Relaxed structures from a DFT study of these cases:
- the reaction O-H* + MoF6 → O-MoF5* + HF at a full inhibitor layer of bis(dimethylamino)dimethylsilane (bound by SiMe2(NMe2)2 + H* → SiC4H12N* + C2H7N; 1.8 per nm²), less one molecule per cell, on amorphous Al2O3 with 7.2 OH per nm²
- MoF6 adsorbed on a full inhibitor layer of bis(dimethylamino)dimethylsilane (bound by SiMe2(NMe2)2 + H* → SiC4H12N* + C2H7N; 1.8 per nm²), less one molecule per cell, on amorphous Al2O3 with 7.2 OH per nm²
- the reaction O-[C4H12NSi]* + MoF6 → O-MoF5* + [C4H12NSi]F at a full inhibitor layer of bis(dimethylamino)dimethylsilane (bound by SiMe2(NMe2)2 + H* → SiC4H12N* + C2H7N; 1.8 per nm²), less one molecule per cell, on amorphous Al2O3 with 7.2 OH per nm²
- the reaction O-H* + MoF6 → O-MoF5* + HF at a full inhibitor layer of bis(dimethylamino)dimethylsilane (bound by SiMe2(NMe2)2 + H* → SiC4H12N* + C2H7N; 1.8 per nm²) on amorphous Al2O3 with 7.2 OH per nm²
- the reaction O-[C4H12NSi]* + MoF6 → O-MoF5* + [C4H12NSi]F at a full inhibitor layer of bis(dimethylamino)dimethylsilane (bound by SiMe2(NMe2)2 + H* → SiC4H12N* + C2H7N; 1.8 per nm²) on amorphous Al2O3 with 7.2 OH per nm²
- the reaction MoF6 → MoF5* + F* at a full inhibitor layer of bis(dimethylamino)dimethylsilane (bound by SiMe2(NMe2)2 + H* → SiC4H12N* + C2H7N; 1.8 per nm²) on amorphous Al2O3 with 7.2 OH per nm²

They can include metastable forms and reference structures, such as a clean host or a free molecule. Learned potentials proposed many of the starting structures, and made any amorphous part.

A slab (Al36C4F6H25MoNO61Si), relaxed in r2SCAN+rVV10 with the first 52 atoms held:
135
Lattice="10.3634 0 0 -0.0736 10.699 0 0 0 27.5" pbc="T T F"
H 0.559 4.656 6
H 9.607 0.713 6.199
H 5.632 10.403 6.731
O 0.467 5.129 6.829
O 9.748 10.666 6.761
H 9.216 6.821 7.071
O 5.081 10.394 7.52
H 5.85 3.325 7.611
H 1.074 0.032 7.696
O 8.667 6.339 7.703
O 9.895 2.857 7.856
O 7.309 9.059 7.923
O 7.394 1.112 8.008
O 5.21 2.731 8.013
O 2.407 3.369 8.13
Al 9.449 4.684 8.081
Al 1.776 5.05 8.104
O 2.843 6.349 8.106
Al 8.641 10.293 8.097
O 1.708 0.529 8.281
Al 1.059 2.227 8.485
Al 5.694 1.061 8.626
O 7.882 4.029 8.639
O 9.609 8.793 8.656
Al 8.473 2.212 8.85
Al 5.698 9.097 8.78
Al 8.071 7.672 8.858
O 3.776 9.044 9.201
Al 3.864 3.176 9.336
O 0.419 4.942 9.326
O 9.387 0.712 9.424
Al 3.141 7.388 9.432
O 4.031 1.361 9.509
O 6.329 7.542 9.528
Al 2.936 10.63 9.5
O 5.972 10.427 9.972
Al 6.879 4.149 10.114
O 0.801 2.328 10.245
O 5.134 4.168 10.174
Al 10.305 8.272 10.16
O 1.593 7.613 10.329
O 9.011 7.104 10.36
O 7.605 2.534 10.503
O 2.728 4.054 10.619
Al 0.226 0.58 10.739
O 4.096 6.629 10.674
Al 0.954 4.024 10.781
O 1.936 10.629 10.955
O 7.274 5.504 11.122
Al 5.875 6.843 11.183
O 9.971 9.604 11.252
Al 4.009 4.947 11.604
Al 5.898 10.123 11.637
Al 8.886 5.943 11.717
O 10.08 4.595 11.962
Al 8.047 1.803 12.107
Al 1.99 7.28 12.081
O 9.757 1.291 12.214
O 6.362 8.442 12.184
O 4.392 10.543 12.474
O 6.888 0.547 12.59
O 2.472 5.642 12.577
O 5.231 5.977 12.619
O 0.281 7.46 12.693
Al 2.558 10.423 12.677
O 4.512 3.579 12.758
Al 10.095 9.186 12.908
O 2.765 8.532 13.048
O 2.297 1.52 13.168
O 7.645 3.059 13.279
O 0.928 10.248 13.515
O 8.618 5.924 13.553
Al 0.457 1.238 13.78
Al 3.502 2.563 13.765
Al 6.006 3.353 13.78
Al 9.726 4.417 13.84
Al 7.049 8.504 13.856
O 8.793 8.648 13.936
Al 5.314 0.242 14.019
O 0.037 2.89 14.304
Al 2.267 5.425 14.311
Al 5.126 6.155 14.319
O 5.05 1.919 14.491
Al 9.962 7.09 14.452
O 0.574 5.553 14.591
O 6.468 7.17 14.832
O 6.519 9.949 14.791
O 9.323 0.765 14.854
O 2.852 3.832 14.865
O 6.034 4.73 14.889
O 3.492 6.612 14.862
Al 2.831 8.393 14.91
O 3.726 10.116 14.85
Al 7.6 5.705 15.22
O 0.985 8.112 15.18
Al 9.062 2.457 15.495
O 8.643 4.202 15.497
F 1.52 1.143 15.614
Al 7.951 10.619 15.635
H 3.523 10.468 15.734
H 2.551 3.57 15.772
O 8.897 6.852 15.92
H 0.825 8.413 16.083
O 7.535 1.606 16.208
H 8.603 7.681 16.354
H 6.735 1.967 16.592
O 3.022 8.531 16.67
H 8.097 4.581 16.829
O 8.333 9.456 16.865
O 10.101 2.247 17.053
F 7.382 5.156 17.241
F 2.201 3.23 17.275
H 9.096 9.677 17.411
F 3.026 0.787 17.501
Mo 1.264 1.551 17.533
H 5.62 9.277 17.482
H 4.024 5.655 17.586
H 5.406 6.752 17.584
F 0.519 10.497 17.84
C 4.479 6.502 18.106
Si 3.308 7.947 18.123
H 5.295 0.165 18.186
C 5.368 9.798 18.405
H 1.201 6.8 18.524
N 4.175 9.251 18.997
H 4.744 6.169 19.112
C 1.756 7.57 19.068
H 6.219 9.713 19.093
H 1.11 8.446 19.154
F 1.358 1.821 19.368
H 3.506 0.249 19.96
H 1.952 7.176 20.068
C 3.724 9.913 20.188
H 2.867 9.4 20.615
H 4.53 9.958 20.932

A slab (Al36C4F5H24MoNO61Si), relaxed in r2SCAN+rVV10 with the first 52 atoms held:
133
Lattice="10.3634 0 0 -0.0736 10.699 0 0 0 27.5" pbc="T T F"
H 0.559 4.656 6
H 9.607 0.713 6.199
H 5.632 10.403 6.731
O 0.467 5.129 6.829
O 9.748 10.666 6.761
H 9.216 6.821 7.071
O 5.081 10.394 7.52
H 5.85 3.325 7.611
H 1.074 0.032 7.696
O 8.667 6.339 7.703
O 9.895 2.857 7.856
O 7.309 9.059 7.923
O 7.394 1.112 8.008
O 5.21 2.731 8.013
O 2.407 3.369 8.13
Al 9.449 4.684 8.081
Al 1.776 5.05 8.104
O 2.843 6.349 8.106
Al 8.641 10.293 8.097
O 1.708 0.529 8.281
Al 1.059 2.227 8.485
Al 5.694 1.061 8.626
O 7.882 4.029 8.639
O 9.609 8.793 8.656
Al 8.473 2.212 8.85
Al 5.698 9.097 8.78
Al 8.071 7.672 8.858
O 3.776 9.044 9.201
Al 3.864 3.176 9.336
O 0.419 4.942 9.326
O 9.387 0.712 9.424
Al 3.141 7.388 9.432
O 4.031 1.361 9.509
O 6.329 7.542 9.528
Al 2.936 10.63 9.5
O 5.972 10.427 9.972
Al 6.879 4.149 10.114
O 0.801 2.328 10.245
O 5.134 4.168 10.174
Al 10.305 8.272 10.16
O 1.593 7.613 10.329
O 9.011 7.104 10.36
O 7.605 2.534 10.503
O 2.728 4.054 10.619
Al 0.226 0.58 10.739
O 4.096 6.629 10.674
Al 0.954 4.024 10.781
O 1.936 10.629 10.955
O 7.274 5.504 11.122
Al 5.875 6.843 11.183
O 9.971 9.604 11.252
Al 4.009 4.947 11.604
Al 5.89 10.124 11.641
Al 8.89 5.935 11.704
O 10.068 4.568 11.96
Al 8.03 1.801 12.097
Al 1.985 7.287 12.081
O 9.751 1.306 12.215
O 6.363 8.445 12.184
O 4.386 10.537 12.49
O 6.896 0.538 12.583
O 2.462 5.653 12.552
O 5.237 5.969 12.618
O 0.279 7.455 12.692
Al 2.547 10.403 12.688
O 4.495 3.599 12.799
Al 10.086 9.164 12.906
O 2.757 8.527 13.067
O 2.283 1.479 13.186
O 7.619 3.077 13.229
O 8.618 5.935 13.518
O 0.903 10.232 13.533
Al 0.423 1.218 13.76
Al 3.486 2.544 13.762
Al 6.001 3.337 13.801
Al 9.701 4.387 13.83
Al 7.052 8.509 13.858
Al 5.298 0.224 14.048
O 8.799 8.633 13.954
Al 2.248 5.414 14.283
Al 5.131 6.146 14.32
O 0.131 2.891 14.358
O 5.036 1.911 14.492
Al 9.954 7.076 14.471
O 0.552 5.54 14.564
O 2.573 3.726 14.76
O 6.484 7.152 14.801
O 6.538 9.961 14.794
O 9.324 0.812 14.871
H 1.645 3.353 14.869
O 6.035 4.721 14.923
O 3.49 6.558 14.851
Al 2.838 8.358 14.938
O 3.745 10.086 14.876
Al 7.637 5.654 15.112
O 0.986 8.07 15.208
O 8.634 4.186 15.392
Al 9.094 2.488 15.587
F 1.589 1.164 15.734
Al 7.965 10.628 15.656
H 3.592 10.365 15.796
O 8.846 6.785 15.944
H 0.872 8.293 16.141
O 7.574 1.602 16.276
H 8.545 7.63 16.344
O 3.06 8.489 16.675
H 6.861 1.918 16.832
O 8.354 9.417 16.831
O 10.165 2.266 17.099
H 4.214 5.66 17.394
H 5.546 6.829 17.442
H 9.083 9.615 17.428
F 3.017 0.721 17.636
Mo 1.307 1.534 17.626
F 2.236 3.14 17.588
H 5.771 9.243 17.732
F 0.515 10.499 17.814
C 4.643 6.49 17.961
Si 3.418 7.897 18.13
H 5.299 0.108 18.374
H 1.424 6.507 18.414
C 5.393 9.747 18.624
H 4.947 6.108 18.939
C 1.87 7.323 18.992
H 1.129 8.123 19.062
N 4.178 9.131 19.095
H 6.184 9.71 19.385
F 1.197 1.674 19.456
H 2.055 6.94 19.997
H 3.493 0.121 20.095
C 3.628 9.756 20.27
H 2.698 9.274 20.567
H 4.33 9.696 21.114

A slab (Al36C4F5H24MoNO61Si), relaxed in r2SCAN+rVV10 with the first 52 atoms held:
133
Lattice="10.3634 0 0 -0.0736 10.699 0 0 0 27.5" pbc="T T F"
H 0.559 4.656 6
H 9.607 0.713 6.199
H 5.632 10.403 6.731
O 0.467 5.129 6.829
O 9.748 10.666 6.761
H 9.216 6.821 7.071
O 5.081 10.394 7.52
H 5.85 3.325 7.611
H 1.074 0.032 7.696
O 8.667 6.339 7.703
O 9.895 2.857 7.856
O 7.309 9.059 7.923
O 7.394 1.112 8.008
O 5.21 2.731 8.013
O 2.407 3.369 8.13
Al 9.449 4.684 8.081
Al 1.776 5.05 8.104
O 2.843 6.349 8.106
Al 8.641 10.293 8.097
O 1.708 0.529 8.281
Al 1.059 2.227 8.485
Al 5.694 1.061 8.626
O 7.882 4.029 8.639
O 9.609 8.793 8.656
Al 8.473 2.212 8.85
Al 5.698 9.097 8.78
Al 8.071 7.672 8.858
O 3.776 9.044 9.201
Al 3.864 3.176 9.336
O 0.419 4.942 9.326
O 9.387 0.712 9.424
Al 3.141 7.388 9.432
O 4.031 1.361 9.509
O 6.329 7.542 9.528
Al 2.936 10.63 9.5
O 5.972 10.427 9.972
Al 6.879 4.149 10.114
O 0.801 2.328 10.245
O 5.134 4.168 10.174
Al 10.305 8.272 10.16
O 1.593 7.613 10.329
O 9.011 7.104 10.36
O 7.605 2.534 10.503
O 2.728 4.054 10.619
Al 0.226 0.58 10.739
O 4.096 6.629 10.674
Al 0.954 4.024 10.781
O 1.936 10.629 10.955
O 7.274 5.504 11.122
Al 5.875 6.843 11.183
O 9.971 9.604 11.252
Al 4.009 4.947 11.604
Al 5.896 10.125 11.641
Al 8.889 5.936 11.703
O 10.069 4.572 11.961
Al 8.038 1.801 12.099
Al 1.982 7.286 12.08
O 9.757 1.305 12.221
O 6.363 8.443 12.185
O 4.389 10.531 12.49
O 6.902 0.537 12.584
O 2.461 5.654 12.552
O 5.237 5.969 12.618
O 0.277 7.458 12.694
Al 2.547 10.404 12.686
O 4.495 3.602 12.8
Al 10.083 9.17 12.906
O 2.76 8.523 13.066
O 2.288 1.482 13.172
O 7.617 3.081 13.227
O 8.616 5.939 13.518
O 0.907 10.23 13.531
Al 0.435 1.217 13.779
Al 3.484 2.546 13.759
Al 6.001 3.336 13.8
Al 9.701 4.39 13.83
Al 7.048 8.508 13.858
Al 5.287 0.223 14.049
O 8.795 8.637 13.956
Al 2.246 5.412 14.281
Al 5.128 6.144 14.319
O 0.126 2.896 14.357
O 5.032 1.91 14.492
Al 9.951 7.081 14.47
O 0.552 5.548 14.566
O 2.575 3.728 14.761
O 6.479 7.153 14.807
O 6.524 9.957 14.796
O 9.315 0.813 14.866
H 1.651 3.353 14.885
O 6.033 4.72 14.926
O 3.487 6.556 14.853
Al 2.831 8.36 14.931
O 3.72 10.093 14.875
Al 7.636 5.655 15.109
O 0.98 8.084 15.21
O 8.633 4.19 15.394
Al 9.095 2.49 15.586
Al 7.953 10.636 15.648
F 1.558 1.156 15.671
H 3.533 10.42 15.773
O 8.841 6.791 15.945
H 0.835 8.373 16.12
O 7.559 1.613 16.26
H 8.537 7.637 16.34
O 3.07 8.463 16.672
H 6.827 1.946 16.78
O 8.339 9.436 16.837
O 10.155 2.251 17.098
H 9.102 9.639 17.389
H 4.1 5.582 17.489
H 5.473 6.701 17.505
F 3.009 0.657 17.559
Mo 1.296 1.497 17.597
F 2.257 3.097 17.579
H 5.728 9.167 17.589
F 0.501 10.44 17.754
C 4.556 6.416 18.029
Si 3.378 7.863 18.121
H 5.304 0.055 18.214
H 1.306 6.629 18.467
C 5.41 9.703 18.483
H 4.836 6.059 19.023
C 1.82 7.415 19.029
N 4.216 9.122 19.041
H 1.142 8.268 19.105
H 6.236 9.682 19.205
F 1.24 1.588 19.442
H 3.58 0.131 20.021
H 2.003 7.024 20.032
C 3.732 9.775 20.225
H 2.826 9.296 20.59
H 4.49 9.751 21.02

A slab (Al36C4H25NO61Si), relaxed in r2SCAN+rVV10 with the first 52 atoms held:
128
Lattice="10.3634 0 0 -0.0736 10.699 0 0 0 27.5" pbc="T T F"
H 0.559 4.656 6
H 9.607 0.713 6.199
H 5.632 10.403 6.731
O 0.467 5.129 6.829
O 9.748 10.666 6.761
H 9.216 6.821 7.071
O 5.081 10.394 7.52
H 5.85 3.325 7.611
H 1.074 0.032 7.696
O 8.667 6.339 7.703
O 9.895 2.857 7.856
O 7.309 9.059 7.923
O 7.394 1.112 8.008
O 5.21 2.731 8.013
O 2.407 3.369 8.13
Al 9.449 4.684 8.081
Al 1.776 5.05 8.104
O 2.843 6.349 8.106
Al 8.641 10.293 8.097
O 1.708 0.529 8.281
Al 1.059 2.227 8.485
Al 5.694 1.061 8.626
O 7.882 4.029 8.639
O 9.609 8.793 8.656
Al 8.473 2.212 8.85
Al 5.698 9.097 8.78
Al 8.071 7.672 8.858
O 3.776 9.044 9.201
Al 3.864 3.176 9.336
O 0.419 4.942 9.326
O 9.387 0.712 9.424
Al 3.141 7.388 9.432
O 4.031 1.361 9.509
O 6.329 7.542 9.528
Al 2.936 10.63 9.5
O 5.972 10.427 9.972
Al 6.879 4.149 10.114
O 0.801 2.328 10.245
O 5.134 4.168 10.174
Al 10.305 8.272 10.16
O 1.593 7.613 10.329
O 9.011 7.104 10.36
O 7.605 2.534 10.503
O 2.728 4.054 10.619
Al 0.226 0.58 10.739
O 4.096 6.629 10.674
Al 0.954 4.024 10.781
O 1.936 10.629 10.955
O 7.274 5.504 11.122
Al 5.875 6.843 11.183
O 9.971 9.604 11.252
Al 4.009 4.947 11.604
Al 5.907 10.132 11.65
Al 8.889 5.932 11.695
O 10.05 4.542 11.953
Al 8.032 1.813 12.079
Al 1.983 7.267 12.086
O 9.764 1.338 12.212
O 6.36 8.439 12.186
O 6.971 0.516 12.545
O 4.397 10.525 12.513
O 2.464 5.643 12.563
O 5.234 5.961 12.617
O 0.257 7.428 12.668
Al 2.549 10.375 12.706
O 4.513 3.56 12.772
Al 10.07 9.13 12.895
O 2.731 8.519 13.077
O 7.635 3.105 13.191
O 2.293 1.421 13.323
O 8.604 5.925 13.505
O 0.87 10.209 13.541
Al 0.399 1.192 13.71
Al 3.474 2.59 13.817
Al 6.009 3.308 13.789
Al 9.662 4.355 13.803
Al 7.04 8.506 13.861
O 8.791 8.624 13.96
Al 5.222 0.186 14.11
Al 2.256 5.359 14.309
Al 5.122 6.13 14.32
O 0.283 2.9 14.364
Al 9.943 7.033 14.443
O 5.037 1.892 14.503
O 0.534 5.503 14.531
H 1.238 3.247 14.669
O 2.597 3.733 14.789
O 6.481 7.139 14.8
O 6.549 9.986 14.773
O 9.403 0.888 14.934
O 6.041 4.702 14.914
O 3.489 6.563 14.861
O 3.721 10.025 14.93
Al 2.827 8.322 14.968
Al 7.633 5.623 15.087
O 0.966 8.019 15.191
O 8.655 4.143 15.344
Al 7.988 10.664 15.628
Al 9.183 2.509 15.83
O 8.842 6.748 15.938
H 3.563 10.419 15.864
H 0.895 8.025 16.154
O 7.609 1.599 16.327
H 8.518 7.597 16.307
O 2.935 8.358 16.757
O 8.289 9.425 16.805
H 5.389 1.081 17.075
H 7.135 1.787 17.137
H 3.381 2.261 17.069
O 10.112 2.488 17.284
H 0.49 10.22 17.31
H 1.849 1.465 17.441
N 3.553 0.204 17.462
H 8.937 9.596 17.491
H 5.415 10.052 17.46
H 0.164 3.302 17.567
C 4.987 0.291 17.714
C 2.908 1.496 17.694
Si 2.716 9.387 17.968
C 0.902 9.761 18.215
H 0.365 8.828 18.421
H 3 1.819 18.741
H 5.217 0.536 18.761
H 0.714 10.448 19.042
H 4.54 8.497 19.385
C 3.489 8.75 19.536
H 2.98 7.841 19.867
H 3.427 9.48 20.346

A slab (Al36C4F6H25MoNO61Si), relaxed in r2SCAN+rVV10 with the first 52 atoms held:
135
Lattice="10.3634 0 0 -0.0736 10.699 0 0 0 27.5" pbc="T T F"
H 0.559 4.656 6
H 9.607 0.713 6.199
H 5.632 10.403 6.731
O 0.467 5.129 6.829
O 9.748 10.666 6.761
H 9.216 6.821 7.071
O 5.081 10.394 7.52
H 5.85 3.325 7.611
H 1.074 0.032 7.696
O 8.667 6.339 7.703
O 9.895 2.857 7.856
O 7.309 9.059 7.923
O 7.394 1.112 8.008
O 5.21 2.731 8.013
O 2.407 3.369 8.13
Al 9.449 4.684 8.081
Al 1.776 5.05 8.104
O 2.843 6.349 8.106
Al 8.641 10.293 8.097
O 1.708 0.529 8.281
Al 1.059 2.227 8.485
Al 5.694 1.061 8.626
O 7.882 4.029 8.639
O 9.609 8.793 8.656
Al 8.473 2.212 8.85
Al 5.698 9.097 8.78
Al 8.071 7.672 8.858
O 3.776 9.044 9.201
Al 3.864 3.176 9.336
O 0.419 4.942 9.326
O 9.387 0.712 9.424
Al 3.141 7.388 9.432
O 4.031 1.361 9.509
O 6.329 7.542 9.528
Al 2.936 10.63 9.5
O 5.972 10.427 9.972
Al 6.879 4.149 10.114
O 0.801 2.328 10.245
O 5.134 4.168 10.174
Al 10.305 8.272 10.16
O 1.593 7.613 10.329
O 9.011 7.104 10.36
O 7.605 2.534 10.503
O 2.728 4.054 10.619
Al 0.226 0.58 10.739
O 4.096 6.629 10.674
Al 0.954 4.024 10.781
O 1.936 10.629 10.955
O 7.274 5.504 11.122
Al 5.875 6.843 11.183
O 9.971 9.604 11.252
Al 4.009 4.947 11.604
Al 8.884 5.94 11.71
Al 5.94 10.143 11.671
O 10.048 4.548 11.961
Al 8.083 1.796 12.057
Al 1.965 7.263 12.082
O 9.821 1.368 12.212
O 6.33 8.411 12.185
O 7.208 0.378 12.446
O 2.456 5.639 12.56
O 5.236 5.939 12.605
O 4.429 10.549 12.552
O 0.234 7.434 12.676
Al 2.552 10.356 12.714
O 4.522 3.535 12.76
Al 10.036 9.144 12.893
O 2.728 8.51 13.048
O 7.642 3.049 13.211
O 2.291 1.41 13.335
O 8.593 5.919 13.531
O 0.863 10.191 13.545
Al 0.419 1.183 13.715
Al 3.471 2.585 13.803
Al 6.01 3.268 13.785
Al 9.648 4.366 13.815
Al 7.01 8.505 13.848
O 8.765 8.646 13.973
Al 5.023 0.094 14.257
Al 2.261 5.36 14.306
Al 5.129 6.118 14.3
O 0.273 2.899 14.374
Al 9.945 7.036 14.436
O 5.015 1.86 14.522
O 0.538 5.501 14.54
H 1.209 3.247 14.682
O 6.477 9.991 14.736
O 2.617 3.735 14.793
O 3.501 6.567 14.843
O 6.472 7.133 14.814
O 6.024 4.675 14.901
O 9.429 0.867 14.951
Al 2.834 8.346 14.956
O 3.604 9.977 15.02
Al 7.621 5.63 15.188
O 0.99 8.003 15.213
O 8.657 4.144 15.378
Al 7.943 10.671 15.537
Al 9.182 2.491 15.813
O 8.884 6.788 15.938
O 7.575 1.61 16.237
H 0.964 7.847 16.166
H 8.537 7.635 16.287
H 3.991 1.924 16.595
H 3.42 10.357 16.59
F 2.929 8.255 16.731
H 6.88 1.967 16.79
O 8.178 9.461 16.772
H 0.769 9.865 16.885
H 5.67 0.229 17.186
H 2.31 1.729 17.155
O 10.169 2.46 17.252
O 4.044 5.157 17.288
F 6.876 5.621 17.251
C 3.36 1.555 17.403
H 8.854 9.647 17.424
N 3.605 0.093 17.572
H 0.061 3.325 17.578
F 6.064 3.323 17.94
C 4.941 10.498 17.941
H 5.084 9.421 17.956
C 0.703 9.938 17.972
H 0.177 0.123 18.21
Mo 5.378 5.03 18.238
H 3.607 2.074 18.328
H 0.212 9.037 18.352
Si 2.347 10.095 18.773
H 5.25 0.233 18.913
F 5.527 6.633 19.118
F 2.973 8.748 19.336
F 4.74 4.319 19.816
H 1.882 1.493 19.971
C 2.383 0.555 20.216
H 3.375 0.781 20.613
H 1.815 0.08 21.021

A slab (Al36F5H13MoO61), relaxed in r2SCAN+rVV10 with the first 52 atoms held:
116
Lattice="10.3634 0 0 -0.0736 10.699 0 0 0 27.5" pbc="T T F"
H 0.559 4.656 6
H 9.607 0.713 6.199
H 5.632 10.403 6.731
O 0.467 5.129 6.829
O 9.748 10.666 6.761
H 9.216 6.821 7.071
O 5.081 10.394 7.52
H 5.85 3.325 7.611
H 1.074 0.032 7.696
O 8.667 6.339 7.703
O 9.895 2.857 7.856
O 7.309 9.059 7.923
O 7.394 1.112 8.008
O 5.21 2.731 8.013
O 2.407 3.369 8.13
Al 9.449 4.684 8.081
Al 1.776 5.05 8.104
O 2.843 6.349 8.106
Al 8.641 10.293 8.097
O 1.708 0.529 8.281
Al 1.059 2.227 8.485
Al 5.694 1.061 8.626
O 7.882 4.029 8.639
O 9.609 8.793 8.656
Al 8.473 2.212 8.85
Al 5.698 9.097 8.78
Al 8.071 7.672 8.858
O 3.776 9.044 9.201
Al 3.864 3.176 9.336
O 0.419 4.942 9.326
O 9.387 0.712 9.424
Al 3.141 7.388 9.432
O 4.031 1.361 9.509
O 6.329 7.542 9.528
Al 2.936 10.63 9.5
O 5.972 10.427 9.972
Al 6.879 4.149 10.114
O 0.801 2.328 10.245
O 5.134 4.168 10.174
Al 10.305 8.272 10.16
O 1.593 7.613 10.329
O 9.011 7.104 10.36
O 7.605 2.534 10.503
O 2.728 4.054 10.619
Al 0.226 0.58 10.739
O 4.096 6.629 10.674
Al 0.954 4.024 10.781
O 1.936 10.629 10.955
O 7.274 5.504 11.122
Al 5.875 6.843 11.183
O 9.971 9.604 11.252
Al 4.009 4.947 11.604
Al 5.89 10.12 11.643
Al 8.885 5.936 11.714
O 10.047 4.547 11.951
Al 8.023 1.819 12.088
Al 1.993 7.265 12.079
O 9.748 1.322 12.215
O 6.374 8.448 12.2
O 4.392 10.532 12.509
O 6.883 0.564 12.578
O 2.479 5.647 12.565
O 5.241 5.966 12.611
O 0.273 7.427 12.665
Al 2.555 10.398 12.683
O 4.525 3.559 12.761
Al 10.095 9.128 12.896
O 2.74 8.537 13.053
O 7.661 3.125 13.191
O 2.316 1.425 13.334
O 8.602 5.929 13.533
O 0.887 10.221 13.532
Al 0.404 1.201 13.717
Al 3.502 2.59 13.833
Al 6.026 3.334 13.774
Al 9.635 4.359 13.814
Al 7.071 8.492 13.883
Al 5.367 0.235 14.039
O 8.82 8.627 13.96
O 0.292 2.915 14.34
Al 2.269 5.354 14.311
Al 5.146 6.137 14.309
Al 9.969 7.028 14.442
O 5.081 1.909 14.501
O 0.547 5.495 14.524
H 1.223 3.254 14.654
O 2.639 3.742 14.802
O 3.508 6.574 14.848
O 6.489 7.145 14.834
O 6.633 9.988 14.787
O 9.421 0.909 14.939
O 6.035 4.704 14.908
Al 2.857 8.32 14.91
O 3.916 9.948 14.925
Al 7.636 5.636 15.229
O 1.015 8.025 15.175
O 8.654 4.134 15.375
Al 8.058 10.642 15.658
Al 9.177 2.504 15.875
O 8.919 6.779 15.936
H 3.917 10.068 15.886
H 0.897 8.173 16.121
O 7.628 1.547 16.364
H 8.64 7.623 16.352
F 2.989 8.483 16.634
O 8.481 9.411 16.809
H 6.984 1.802 17.025
F 6.937 5.603 17.233
O 10.142 2.48 17.297
O 4.132 5.246 17.36
H 0.334 3.23 17.505
H 9.002 9.666 17.572
F 6.098 3.361 18.002
Mo 5.465 5.071 18.305
F 5.716 6.684 19.127
F 4.815 4.435 19.893
